Computed properties of MgPt6Cu (Fm-3m)

MgPt6Cu was derived from MgPt6Pd (Fm-3m; itself a constructed crystal) by replacing Pd by Cu.

The geometry is from r2SCAN (our DFT code, 500 eV cutoff) under symmetry constraints. Values from the hybrid HSE06 (our DFT code) and PBEsol (our DFT code) follow a separate relaxation.

Computing times, on virtual CPUs of a shared AMD EPYC server
Method | k-points | One run
r2SCAN (our DFT code) | 8×8×8 | 42 s on 1 CPU
PBEsol (our DFT code) | 8×8×8 | 16 s on 1 CPU
rSCAN (VASP) | 8×8×8 | not given
HSE06 (our DFT code) | 7×7×7 | 68 s on 8 CPUs
One run is the wall time to compute the 8-atom cell from scratch, at fixed geometry with those k-points, plus any analysis of its bands, orbitals and charges, which differs between methods.

The resistivity is only the part that phonons cause in a perfect, ordered crystal, by the Boltzmann equation with harmonic phonons and no thermal expansion. In tests, half of 74 compounds measured 1.1 to 2 times r2SCAN's value, or 1.2 to 2.1 times PBEsol's, in part from their defects. A quarter measured more, carbides often several times as much, and a few about a third less than was computed. Spin-orbit coupling is left out, and can matter with Pt: in tests with Ta, W, Re, Ir and Pt, leaving it out put the resistivity 4 to 36% low. HSE06 tends to make a metal's bands too wide and its moments too large, so a GGA is often nearer to measurement. The density of states is a broadened average over interpolated bands, and can be 20% or more from the value at the Fermi level itself.

The crystal is cubic (Fm-3m). Its primitive cell in extended XYZ format, in Å:
8
Lattice="0 3.8981 3.8981 3.8981 0 3.8981 3.8981 3.8981 0" pbc="T T T"
Mg 0 0 0
Cu 3.898 3.898 3.898
Pt 0 1.949 1.949
Pt 1.949 3.898 1.949
Pt 3.898 1.949 1.949
Pt 1.949 0 1.949
Pt 1.949 1.949 3.898
Pt 1.949 1.949 0

Property | r2SCAN | HSE06 | PBEsol
Formation energy (eV/atom) | −0.371 | −0.410 | −0.325
Volume per atom (Å³) | 14.81 | 14.74 | 14.58
Resistivity from phonons at 300 K (mean over directions), in μΩ cm | 11.1 | n/a | 10.4
Bulk modulus (GPa) | n/a | 221 | 234
Density of states at E_F (states/eV per atom) | 0.77 | 0.69 | 0.81

It has no band gap in r2SCAN, and the states at the Fermi level are mainly Pt d. It has none in HSE06 either.

At 0 K, r2SCAN finds no imaginary vibration in a supercell of 64 atoms.